Relaxed structures: P21/c La2SiO5(100) on Cmcm AgCuS(001)

2 cells of La2SiO5(100) on 8 of AgCuS(001), with [010] along [1-10]; the film is strained by +3.8% and −3.2% in the plane and +0.1% along its normal. The learned potential PET-MAD placed the film on the substrate, for up to three pairs of terminations. DFT then relaxed up to 6 Å on each side of the interface, with the rest of the substrate held and the rest of the film rigid, and the same atoms of each slab alone.

The interface (48 Ag, 48 Cu, 48 La, 120 O, 48 S and 24 Si atoms), relaxed in r2SCAN+rVV10:
336
Lattice="7.7853 0 0 0.1661 13.579 0 0 0 64" pbc="T T F"
S 5.107 3.822 6.864
S 1.298 10.612 6.864
Ag 6.61 2.937 8.525
Ag 2.801 9.726 8.525
Ag 5.234 5.434 8.643
Ag 1.425 12.224 8.643
Ag 3.758 2.965 8.653
Ag 7.733 9.755 8.653
Ag 3.594 0.185 9.177
Ag 7.57 6.974 9.177
S 1.624 5.888 10.63
S 5.599 12.678 10.63
S 7.533 2.425 10.688
S 3.723 9.215 10.688
Cu 1.709 1.283 10.782
Cu 5.684 8.073 10.782
Cu 5.582 1.326 10.888
Cu 7.544 4.658 10.886
Cu 3.56 4.763 10.856
Cu 1.772 8.115 10.888
Cu 3.734 11.448 10.886
Cu 7.536 11.553 10.856
S 3.573 2.494 11.039
S 5.549 5.858 11.025
S 7.548 9.283 11.039
S 1.74 12.647 11.025
Ag 7.72 0.065 12.631
Ag 1.897 3.424 12.634
Ag 3.91 6.855 12.631
Ag 5.873 10.213 12.634
Ag 6.043 3.297 12.704
Ag 2.234 10.086 12.704
Ag 0.401 6.599 12.788
Ag 4.376 13.388 12.788
S 2.718 0.688 14.712
S 6.611 0.688 14.712
Cu 0.756 1.837 14.712
Cu 4.648 1.837 14.712
S 0.813 4.083 14.712
S 4.706 4.083 14.712
Cu 2.744 5.232 14.712
Cu 6.636 5.232 14.712
S 2.801 7.477 14.712
S 6.694 7.477 14.712
Cu 0.839 8.626 14.712
Cu 4.731 8.626 14.712
S 0.896 10.872 14.712
S 4.789 10.872 14.712
Cu 2.826 12.021 14.712
Cu 6.719 12.021 14.712
Ag 0 0 16.74
Ag 3.893 0 16.74
Ag 1.988 3.395 16.74
Ag 5.88 3.395 16.74
Ag 0.083 6.79 16.74
Ag 3.976 6.79 16.74
Ag 2.071 10.184 16.74
Ag 5.963 10.184 16.74
Cu 1.232 1.558 18.768
Cu 5.125 1.558 18.768
S 3.163 2.707 18.768
S 7.055 2.707 18.768
Cu 3.22 4.953 18.768
Cu 7.113 4.953 18.768
S 1.258 6.102 18.768
S 5.15 6.102 18.768
Cu 1.315 8.347 18.768
Cu 5.208 8.347 18.768
S 3.246 9.496 18.768
S 7.138 9.496 18.768
Cu 3.303 11.742 18.768
Cu 7.196 11.742 18.768
S 1.341 12.891 18.768
S 5.233 12.891 18.768
Ag 0 0 20.796
Ag 3.893 0 20.796
Ag 1.988 3.395 20.796
Ag 5.88 3.395 20.796
Ag 0.083 6.79 20.796
Ag 3.976 6.79 20.796
Ag 2.071 10.184 20.796
Ag 5.963 10.184 20.796
S 2.718 0.688 22.824
S 6.611 0.688 22.824
Cu 0.756 1.837 22.824
Cu 4.648 1.837 22.824
S 0.813 4.083 22.824
S 4.706 4.083 22.824
Cu 2.744 5.232 22.824
Cu 6.636 5.232 22.824
S 2.801 7.477 22.824
S 6.694 7.477 22.824
Cu 0.839 8.626 22.824
Cu 4.731 8.626 22.824
S 0.896 10.872 22.824
S 4.789 10.872 22.824
Cu 2.826 12.021 22.824
Cu 6.719 12.021 22.824
Ag 0 0 24.852
Ag 3.893 0 24.852
Ag 1.988 3.395 24.852
Ag 5.88 3.395 24.852
Ag 0.083 6.79 24.852
Ag 3.976 6.79 24.852
Ag 2.071 10.184 24.852
Ag 5.963 10.184 24.852
Cu 3.581 11.574 26.562
Cu 1.48 1.414 26.689
S 3.395 2.542 26.724
S 7.312 2.517 26.654
Cu 7.374 4.791 26.725
S 1.546 5.953 26.677
S 5.425 5.958 26.706
Cu 1.553 8.258 26.675
S 1.638 12.745 26.673
S 5.527 12.747 26.703
Cu 5.347 1.437 26.755
Cu 5.445 8.211 26.796
S 3.506 9.336 26.759
S 7.367 9.359 26.768
Cu 7.486 11.616 26.753
Cu 3.511 4.784 26.948
Ag 0.374 6.855 28.651
Ag 4.423 12.254 28.952
Ag 6.524 3.075 29.082
Ag 1.471 12.395 29.235
Ag 5.192 5.498 29.303
Ag 2.781 9.866 29.272
Ag 7.796 9.928 29.304
Ag 3.746 3.062 29.423
Cu 2.43 5.394 29.673
S 1.148 3.673 29.772
Cu 5.248 8.361 29.781
Cu 5.324 0.927 30.032
S 3.343 7.278 30.139
S 3.207 0.6 30.165
S 7.409 0.615 30.336
S 5.342 10.504 30.419
Cu 6.925 12.102 30.607
S 6.999 7.292 30.728
Cu 7.638 5.137 30.774
Cu 1.527 1.819 31.002
Cu 1.383 8.088 30.971
Cu 1.431 10.895 31.371
O 1.76 9.334 32.593
O 1.834 12.488 32.745
O 7.295 4.716 32.804
La 4.16 5.844 32.843
La 4.281 12.604 32.788
O 1.524 2.38 32.895
La 6.67 2.426 32.911
O 7.176 11.439 32.889
La 6.404 9.217 32.999
O 1.849 6.168 33.107
O 4.048 1.22 33.239
O 4.173 8.085 33.171
Si 0.416 12.534 33.545
O 7.1 0.297 33.641
Si 2.959 2.357 33.642
O 3.946 3.673 33.572
Si 0.357 5.854 33.643
Si 3.049 9.19 33.576
O 4.074 10.475 33.681
O 7.096 7.111 33.767
O 2.542 8.991 35.127
O 6.453 2.549 35.196
O 0.538 5.474 35.241
O 4.493 5.886 35.227
O 0.729 12.293 35.15
O 4.58 12.678 35.234
O 2.587 2.228 35.252
O 6.467 9.346 35.307
La 6.38 0.226 36.053
La 4.491 3.652 36.125
La 6.447 7.016 36.141
La 4.54 10.454 36.172
La 2.519 6.747 36.298
La 2.638 13.553 36.34
La 0.637 3.345 36.361
La 0.685 10.151 36.351
O 0.544 1.086 37.192
O 2.545 4.526 37.209
O 0.641 7.898 37.202
O 2.597 11.314 37.226
O 4.513 1.409 37.327
O 6.36 4.82 37.331
O 4.558 8.208 37.32
O 6.457 11.634 37.324
O 2.889 0.032 38.791
O 0.186 3.441 38.782
O 2.972 6.821 38.791
O 0.27 10.231 38.782
Si 4.039 1.205 38.888
Si 6.831 4.611 38.882
Si 4.122 7.995 38.888
Si 6.914 11.401 38.882
O 3.203 2.462 39.511
O 7.684 5.87 39.496
O 3.286 9.252 39.511
O 7.767 12.66 39.496
La 0.816 1.309 39.671
La 2.26 4.692 39.67
La 0.899 8.098 39.671
La 2.343 11.482 39.67
O 5.284 0.957 39.867
O 5.597 4.313 39.861
O 5.367 7.747 39.867
O 5.68 11.102 39.861
O 1.395 3.187 41.432
O 1.709 6.543 41.425
O 1.478 9.976 41.432
O 1.792 13.332 41.425
La 4.729 2.812 41.624
La 6.18 6.194 41.622
La 4.812 9.601 41.624
La 6.263 12.983 41.622
O 7.092 1.629 41.798
O 3.791 5.041 41.782
O 7.175 8.418 41.798
O 3.874 11.83 41.782
Si 0.161 2.888 42.41
Si 2.955 6.298 42.405
Si 0.244 9.678 42.41
Si 3.038 13.088 42.405
O 4.019 0.683 42.504
O 6.803 4.058 42.508
O 4.102 7.472 42.504
O 6.886 10.848 42.508
O 0.601 2.705 43.976
O 2.512 6.088 43.968
O 0.684 9.495 43.976
O 2.595 12.878 43.968
O 4.505 2.984 44.083
O 6.413 6.392 44.077
O 4.588 9.774 44.083
O 6.496 13.181 44.077
La 4.434 0.768 44.976
La 6.417 4.164 44.977
La 4.517 7.557 44.976
La 6.5 10.954 44.977
La 0.54 0.472 45.117
La 2.525 3.864 45.119
La 0.623 7.262 45.117
La 2.608 10.654 45.119
O 2.453 1.648 46.011
O 0.627 5.029 46.015
O 2.536 8.438 46.011
O 0.711 11.819 46.015
O 6.354 1.929 46.118
O 4.529 5.335 46.126
O 6.437 8.719 46.118
O 4.612 12.125 46.126
O 0.151 0.573 47.583
O 2.937 3.953 47.592
O 0.234 7.363 47.583
O 3.02 10.743 47.592
Si 6.796 1.743 47.684
Si 4.087 5.127 47.689
Si 6.879 8.533 47.684
Si 4.17 11.916 47.689
O 7.649 3.002 48.298
O 3.251 6.383 48.313
O 7.732 9.792 48.298
O 3.334 13.173 48.313
La 2.225 1.824 48.471
La 0.864 5.23 48.472
La 2.308 8.614 48.471
La 0.947 12.02 48.472
O 5.562 1.445 48.662
O 5.332 4.879 48.668
O 5.645 8.234 48.662
O 5.415 11.668 48.668
O 1.36 0.319 50.233
O 1.674 3.675 50.226
O 1.443 7.108 50.233
O 1.757 10.464 50.226
La 6.144 3.326 50.423
La 4.777 6.733 50.425
La 6.228 10.115 50.423
La 4.859 13.522 50.425
O 3.756 2.172 50.583
O 7.14 5.55 50.599
O 3.839 8.962 50.583
O 7.223 12.339 50.599
Si 0.126 0.02 51.211
Si 2.92 3.43 51.206
Si 0.209 6.81 51.211
Si 3.002 10.219 51.206
O 6.768 1.19 51.309
O 4.067 4.604 51.305
O 6.851 7.98 51.309
O 4.15 11.394 51.305
O 2.445 3.213 52.751
O 0.684 6.593 52.757
O 2.528 10.003 52.751
O 0.767 13.383 52.757
O 4.432 0.124 52.879
O 6.412 3.519 52.88
O 4.515 6.914 52.879
O 6.495 10.308 52.88
La 6.303 1.281 53.769
La 4.554 4.678 53.756
La 6.386 8.07 53.769
La 4.637 11.467 53.756
La 2.481 0.999 53.958
La 0.588 4.397 53.974
La 2.564 7.788 53.958
La 0.672 11.187 53.974
O 4.3 2.507 54.838
O 4.383 9.297 54.838
O 0.518 2.065 54.864
O 2.571 5.466 54.871
O 6.562 5.906 54.864
O 0.601 8.854 54.864
O 2.654 12.255 54.871
O 6.645 12.696 54.864
O 3.091 0.917 56.422
O 7.765 4.302 56.434
O 3.174 7.706 56.422
O 7.848 11.091 56.434
Si 4.122 2.208 56.472
Si 6.762 5.614 56.498
Si 4.205 8.997 56.472
Si 6.845 12.403 56.498
O 5.639 1.975 56.966
O 5.258 5.399 57.032
O 5.722 8.764 56.966
O 5.341 12.188 57.032
La 0.187 2.124 57.118
La 2.908 5.528 57.124
La 0.27 8.913 57.118
La 2.991 12.318 57.124
O 3.167 3.299 57.22
O 7.768 6.683 57.218
O 3.25 10.089 57.22
O 7.851 13.473 57.218

The strained slab of P21/c La2SiO5(100) alone (48 La, 120 O and 24 Si atoms), relaxed in r2SCAN+rVV10:
192
Lattice="7.7853 0 0 0.1661 13.579 0 0 0 38.4" pbc="T T F"
O 3.823 1.356 6.995
O 7.071 4.771 6.994
O 3.907 8.146 6.995
O 7.152 11.56 6.995
La 4.162 5.904 7.145
La 4.244 12.694 7.144
La 6.79 2.527 7.152
O 1.81 6.03 7.184
La 6.872 9.316 7.152
O 1.429 9.46 7.25
O 1.892 12.817 7.181
O 1.346 2.672 7.251
Si 0.309 5.816 7.732
Si 0.392 12.605 7.731
O 7.001 0.338 7.812
Si 2.858 2.431 7.759
O 3.907 3.714 7.822
O 7.084 7.127 7.813
Si 2.941 9.22 7.759
O 3.988 10.504 7.823
O 2.675 2.119 9.39
O 6.461 2.564 9.402
O 0.511 5.508 9.364
O 4.503 5.95 9.393
O 2.757 8.908 9.39
O 6.544 9.353 9.402
O 0.595 12.298 9.363
O 4.586 12.74 9.392
La 6.402 0.233 10.269
La 4.503 3.628 10.286
La 6.485 7.023 10.27
La 4.585 10.418 10.286
La 0.68 3.353 10.477
La 2.519 6.745 10.491
La 0.762 10.143 10.477
La 2.602 13.535 10.491
O 0.568 1.112 11.356
O 2.559 4.508 11.358
O 0.651 7.902 11.356
O 2.642 11.297 11.358
O 4.538 1.42 11.488
O 6.386 4.833 11.483
O 4.621 8.21 11.488
O 6.469 11.622 11.483
O 2.917 0.031 12.944
O 0.214 3.441 12.935
O 3 6.821 12.944
O 0.297 10.23 12.935
Si 4.067 1.205 13.041
Si 6.859 4.611 13.035
Si 4.15 7.994 13.041
Si 6.942 11.4 13.035
O 7.712 5.87 13.649
O 7.795 12.659 13.649
O 3.231 2.462 13.665
O 3.314 9.251 13.665
La 0.844 1.308 13.824
La 2.288 4.692 13.823
La 0.927 8.098 13.824
La 2.371 11.481 13.823
O 5.312 0.957 14.02
O 5.625 4.312 14.014
O 5.395 7.746 14.02
O 5.708 11.102 14.014
O 1.423 3.186 15.585
O 1.737 6.542 15.578
O 1.506 9.976 15.585
O 1.82 13.332 15.578
La 4.756 2.811 15.777
La 6.208 6.193 15.775
La 4.84 9.601 15.777
La 6.291 12.983 15.775
O 3.819 5.04 15.934
O 3.902 11.83 15.934
O 7.12 1.628 15.951
O 7.203 8.418 15.951
Si 0.189 2.888 16.562
Si 2.983 6.298 16.558
Si 0.272 9.677 16.562
Si 3.066 13.087 16.558
O 4.047 0.682 16.657
O 6.831 4.058 16.661
O 4.13 7.472 16.657
O 6.914 10.847 16.661
O 0.629 2.705 18.129
O 2.54 6.088 18.121
O 0.712 9.494 18.129
O 2.623 12.877 18.121
O 4.533 2.984 18.236
O 6.441 6.391 18.23
O 4.616 9.773 18.236
O 6.524 13.181 18.23
La 4.462 0.767 19.129
La 6.445 4.163 19.13
La 4.545 7.557 19.129
La 6.528 10.953 19.13
La 0.568 0.471 19.27
La 2.553 3.864 19.272
La 0.651 7.261 19.27
La 2.636 10.653 19.272
O 2.481 1.648 20.164
O 0.655 5.029 20.168
O 2.564 8.437 20.164
O 0.739 11.818 20.168
O 6.382 1.929 20.271
O 4.556 5.335 20.279
O 6.465 8.719 20.271
O 4.64 12.124 20.279
O 0.179 0.573 21.736
O 2.965 3.953 21.745
O 0.263 7.362 21.736
O 3.048 10.742 21.745
Si 6.824 1.743 21.837
Si 4.115 5.126 21.842
Si 6.907 8.532 21.837
Si 4.198 11.915 21.842
O 7.677 3.002 22.451
O 3.279 6.383 22.466
O 7.76 9.791 22.451
O 3.362 13.172 22.466
La 2.253 1.823 22.624
La 0.891 5.229 22.625
La 2.336 8.613 22.624
La 0.975 12.019 22.625
O 5.59 1.444 22.815
O 5.36 4.878 22.821
O 5.673 8.234 22.815
O 5.443 11.668 22.821
O 1.388 0.318 24.386
O 1.702 3.674 24.379
O 1.471 7.108 24.386
O 1.785 10.464 24.379
La 6.173 3.325 24.576
La 4.804 6.732 24.578
La 6.256 10.115 24.576
La 4.888 13.522 24.578
O 3.784 2.172 24.736
O 3.867 8.962 24.736
O 7.168 5.55 24.752
O 7.251 12.339 24.752
Si 0.154 0.02 25.364
Si 2.947 3.429 25.359
Si 0.237 6.809 25.364
Si 3.03 10.219 25.359
O 6.796 1.19 25.462
O 4.095 4.604 25.458
O 6.879 7.979 25.462
O 4.178 11.393 25.458
O 2.473 3.213 26.904
O 0.713 6.593 26.91
O 2.556 10.002 26.904
O 0.795 13.382 26.91
O 4.46 0.123 27.032
O 6.44 3.518 27.033
O 4.543 6.913 27.032
O 6.523 10.308 27.033
La 6.331 1.28 27.922
La 4.582 4.678 27.909
La 6.414 8.07 27.922
La 4.665 11.467 27.909
La 2.509 0.998 28.11
La 0.616 4.396 28.127
La 2.592 7.788 28.11
La 0.7 11.186 28.127
O 0.546 2.064 29.017
O 4.328 2.507 28.991
O 2.599 5.465 29.024
O 6.59 5.906 29.017
O 0.629 8.854 29.017
O 4.411 9.296 28.991
O 2.682 12.255 29.024
O 6.673 12.695 29.017
O 3.119 0.916 30.575
Si 4.15 2.207 30.625
O 7.793 4.301 30.587
O 3.202 7.706 30.575
Si 4.233 8.997 30.625
O 7.876 11.091 30.587
Si 6.79 5.613 30.651
Si 6.873 12.403 30.651
O 5.667 1.974 31.119
O 5.75 8.764 31.119
O 5.286 5.398 31.185
O 5.369 12.188 31.185
La 0.215 2.123 31.271
La 2.936 5.528 31.277
La 0.298 8.913 31.271
La 3.019 12.317 31.277
O 3.195 3.299 31.373
O 7.796 6.683 31.371
O 3.278 10.088 31.373
O 7.88 13.472 31.371

The interface (48 Ag, 48 Cu, 48 La, 120 O, 48 S and 24 Si atoms), relaxed in r2SCAN+rVV10:
336
Lattice="7.7853 0 0 0.1661 13.579 0 0 0 64" pbc="T T F"
S 5.545 0.659 6.724
S 1.736 7.449 6.724
S 2.131 3.212 6.785
S 6.107 10.002 6.785
Cu 3.809 1.879 6.954
Cu 1.909 5.345 7.034
Cu 7.784 8.668 6.954
Cu 5.885 12.134 7.034
Ag 3.665 3.816 8.738
Ag 7.64 10.606 8.738
Ag 6.678 1.272 8.752
Ag 0.833 3.515 8.791
Ag 2.868 8.061 8.752
Ag 4.809 10.305 8.791
Ag 4.081 0.006 8.902
Ag 0.271 6.796 8.902
S 2.532 0.817 10.791
S 6.507 7.607 10.791
Cu 0.56 1.897 10.953
Cu 4.327 2.146 11.021
S 4.33 4.389 10.98
Cu 6.302 5.413 10.957
Cu 2.264 5.489 10.965
Cu 4.536 8.687 10.953
Cu 0.517 8.936 11.021
S 0.521 11.179 10.98
Cu 2.493 12.203 10.957
Cu 6.24 12.278 10.965
S 6.297 0.944 11.137
S 0.417 4.198 11.06
S 2.487 7.733 11.137
S 4.393 10.987 11.06
Ag 0 0 12.839
Ag 3.893 0 12.839
Ag 1.988 3.395 12.839
Ag 5.88 3.395 12.839
Ag 0.083 6.79 12.839
Ag 3.976 6.79 12.839
Ag 2.071 10.184 12.839
Ag 5.963 10.184 12.839
Cu 1.232 1.558 14.867
Cu 5.125 1.558 14.867
S 3.163 2.707 14.867
S 7.055 2.707 14.867
Cu 3.22 4.953 14.867
Cu 7.113 4.953 14.867
S 1.258 6.102 14.867
S 5.15 6.102 14.867
Cu 1.315 8.347 14.867
Cu 5.208 8.347 14.867
S 3.246 9.496 14.867
S 7.138 9.496 14.867
Cu 3.303 11.742 14.867
Cu 7.196 11.742 14.867
S 1.341 12.891 14.867
S 5.233 12.891 14.867
Ag 0 0 16.895
Ag 3.893 0 16.895
Ag 1.988 3.395 16.895
Ag 5.88 3.395 16.895
Ag 0.083 6.79 16.895
Ag 3.976 6.79 16.895
Ag 2.071 10.184 16.895
Ag 5.963 10.184 16.895
S 2.718 0.688 18.924
S 6.611 0.688 18.924
Cu 0.756 1.837 18.924
Cu 4.648 1.837 18.924
S 0.813 4.083 18.924
S 4.706 4.083 18.924
Cu 2.744 5.232 18.924
Cu 6.636 5.232 18.924
S 2.801 7.477 18.924
S 6.694 7.477 18.924
Cu 0.839 8.626 18.924
Cu 4.731 8.626 18.924
S 0.896 10.872 18.924
S 4.789 10.872 18.924
Cu 2.826 12.021 18.924
Cu 6.719 12.021 18.924
Ag 0 0 20.952
Ag 3.893 0 20.952
Ag 1.988 3.395 20.952
Ag 5.88 3.395 20.952
Ag 0.083 6.79 20.952
Ag 3.976 6.79 20.952
Ag 2.071 10.184 20.952
Ag 5.963 10.184 20.952
Cu 1.232 1.558 22.98
Cu 5.125 1.558 22.98
S 3.163 2.707 22.98
S 7.055 2.707 22.98
Cu 3.22 4.953 22.98
Cu 7.113 4.953 22.98
S 1.258 6.102 22.98
S 5.15 6.102 22.98
Cu 1.315 8.347 22.98
Cu 5.208 8.347 22.98
S 3.246 9.496 22.98
S 7.138 9.496 22.98
Cu 3.303 11.742 22.98
Cu 7.196 11.742 22.98
S 1.341 12.891 22.98
S 5.233 12.891 22.98
Ag 0 0 25.008
Ag 3.893 0 25.008
Ag 1.988 3.395 25.008
Ag 5.88 3.395 25.008
Ag 0.083 6.79 25.008
Ag 3.976 6.79 25.008
Ag 2.071 10.184 25.008
Ag 5.963 10.184 25.008
S 4.359 4.262 26.724
S 4.638 10.969 26.82
S 2.575 0.797 26.939
S 6.425 0.806 26.875
Cu 0.64 1.938 26.916
Cu 4.472 1.964 26.868
Cu 6.423 5.207 26.884
Cu 2.301 5.329 26.922
Cu 4.648 8.682 26.91
Cu 6.58 12.143 26.904
S 6.599 7.503 27.017
S 2.647 7.552 26.994
Cu 0.655 8.754 27.084
S 0.801 10.96 27.131
Cu 2.724 12.145 27.088
S 0.551 4.107 27.384
Ag 2.76 9.7 28.67
Ag 6.591 10.072 28.682
Ag 3.979 6.374 28.764
Ag 7.694 0.192 28.869
Ag 5.151 3.613 28.943
Ag 7.026 6.305 29.228
Ag 3.719 1.084 29.347
Ag 0.085 3.553 29.878
Cu 3.096 11.964 29.971
Cu 4.839 8.385 30.347
S 4.685 10.509 30.269
S 1.679 0.04 30.512
S 5.596 2.107 30.746
S 5.044 6.324 30.963
Cu 7.55 1.177 31.261
Cu 7.028 5.581 31.715
O 0.565 4.317 32.162
O 2.542 2.775 33.033
La 3.02 0.523 33.121
La 4.755 3.914 33.149
La 2.674 7.509 33.075
O 2.408 9.71 33.113
La 5.432 10.663 33.121
O 7.749 0.927 33.176
O 0.28 7.512 33.174
O 7.687 10.915 33.184
O 5.509 13.002 33.191
Si 1.523 3.99 33.426
O 2.663 5.189 33.672
O 6.211 5.683 33.682
O 5.395 8.275 33.676
Si 6.329 0.566 33.834
Si 1.389 10.786 33.786
O 5.23 1.802 33.946
Si 6.656 7.242 33.911
O 2.343 12.117 33.886
O 0.865 3.807 34.931
O 6.652 0.296 35.431
O 2.913 7.461 35.365
O 1.135 10.482 35.409
O 4.979 10.769 35.399
O 2.896 0.692 35.462
O 4.758 4.015 35.493
O 6.856 7.308 35.545
La 2.86 5.184 36.251
La 4.892 8.567 36.324
La 2.997 11.974 36.288
La 0.87 1.528 36.379
La 4.804 1.796 36.416
La 6.799 4.944 36.368
La 0.987 8.333 36.532
La 6.948 11.688 36.498
O 6.843 2.726 37.303
O 0.946 6.016 37.334
O 1.051 12.885 37.325
O 6.85 9.481 37.403
O 2.864 2.993 37.46
O 4.763 6.361 37.467
O 3.022 9.755 37.487
O 4.867 13.138 37.477
O 1.308 1.579 38.935
O 6.39 4.989 38.926
O 1.391 8.369 38.935
O 6.473 11.778 38.926
Si 2.457 2.753 39.032
Si 5.249 6.159 39.026
Si 2.54 9.542 39.032
Si 5.332 12.948 39.026
O 6.02 0.628 39.641
O 6.103 7.418 39.641
O 1.621 4.009 39.656
O 1.704 10.799 39.656
La 7.019 2.856 39.815
La 0.679 6.24 39.814
La 7.102 9.646 39.815
La 0.762 13.029 39.814
O 3.702 2.505 40.011
O 4.015 5.86 40.005
O 3.785 9.294 40.011
O 4.098 12.65 40.005
O 0.045 1.301 41.569
O 7.599 4.734 41.576
O 0.128 8.09 41.569
O 7.682 11.524 41.576
La 4.515 0.952 41.766
La 3.147 4.359 41.768
La 4.598 7.741 41.766
La 3.23 11.149 41.768
O 5.51 3.176 41.942
O 2.209 6.588 41.926
O 5.593 9.966 41.942
O 2.292 13.378 41.926
Si 1.29 1.056 42.549
Si 1.373 7.845 42.549
O 2.437 2.23 42.648
Si 6.364 4.436 42.554
O 2.52 9.02 42.648
Si 6.447 11.225 42.554
O 5.222 5.606 42.652
O 5.305 12.395 42.652
O 0.847 0.846 44.113
O 6.805 4.253 44.12
O 0.93 7.636 44.113
O 6.888 11.042 44.12
O 4.748 1.15 44.221
O 2.924 4.532 44.228
O 4.831 7.939 44.221
O 3.007 11.321 44.228
La 2.852 2.315 45.12
La 4.836 5.712 45.121
La 2.935 9.105 45.12
La 4.919 12.501 45.121
La 6.744 2.019 45.261
La 0.943 5.412 45.263
La 6.827 8.809 45.261
La 1.026 12.201 45.263
O 0.872 3.196 46.156
O 6.831 6.577 46.159
O 0.955 9.985 46.156
O 6.914 13.366 46.159
O 2.864 0.093 46.27
O 4.772 3.477 46.262
O 2.947 6.883 46.27
O 4.855 10.267 46.262
O 6.355 2.121 47.727
O 1.356 5.501 47.736
O 6.438 8.91 47.727
O 1.439 12.29 47.736
Si 5.214 3.291 47.828
Si 2.505 6.674 47.833
Si 5.297 10.08 47.828
Si 2.588 13.463 47.833
O 6.068 4.55 48.442
O 6.151 11.339 48.442
O 1.586 1.141 48.457
O 1.669 7.931 48.457
La 0.643 3.371 48.615
La 7.067 6.777 48.616
La 0.727 10.161 48.615
La 7.15 13.567 48.616
O 3.98 2.992 48.806
O 3.75 6.426 48.812
O 4.063 9.782 48.806
O 3.833 13.216 48.812
O 7.564 1.866 50.377
O 0.093 5.222 50.37
O 7.647 8.656 50.377
O 0.176 12.012 50.37
La 3.112 1.491 50.57
La 4.563 4.873 50.568
La 3.195 8.28 50.57
La 4.646 11.663 50.568
O 5.475 0.308 50.744
O 2.174 3.72 50.727
O 5.558 7.098 50.744
O 2.257 10.509 50.727
Si 6.329 1.568 51.355
Si 1.338 4.977 51.35
O 2.485 6.152 51.449
Si 6.412 8.357 51.355
Si 1.421 11.767 51.35
O 2.568 12.941 51.449
O 5.187 2.738 51.453
O 5.27 9.527 51.453
O 6.805 1.351 52.901
O 0.863 4.761 52.896
O 6.888 8.141 52.901
O 0.946 11.55 52.896
O 2.851 1.672 53.023
O 4.83 5.066 53.024
O 2.934 8.461 53.023
O 4.913 11.856 53.024
La 4.722 2.828 53.913
La 2.972 6.225 53.901
La 4.805 9.618 53.913
La 3.055 13.015 53.901
La 0.899 2.546 54.102
La 6.792 5.944 54.118
La 0.982 9.336 54.102
La 6.875 12.734 54.118
O 0.906 0.224 55.015
O 4.897 0.664 55.008
O 6.722 3.612 55.009
O 2.719 4.055 54.982
O 0.989 7.013 55.015
O 4.98 7.454 55.008
O 6.805 10.402 55.009
O 2.802 10.844 54.982
Si 5.097 0.372 56.642
O 1.509 2.464 56.566
Si 2.541 3.755 56.616
O 6.183 5.849 56.578
Si 5.18 7.161 56.642
O 1.592 9.254 56.566
Si 2.624 10.545 56.616
O 6.266 12.639 56.578
O 4.057 3.522 57.11
O 4.14 10.312 57.11
O 3.594 0.156 57.177
O 3.676 6.946 57.177
La 1.243 0.286 57.268
La 6.391 3.671 57.262
La 1.326 7.076 57.268
La 6.474 10.461 57.262
O 6.104 1.441 57.362
O 1.585 4.847 57.364
O 6.187 8.231 57.362
O 1.669 11.636 57.364
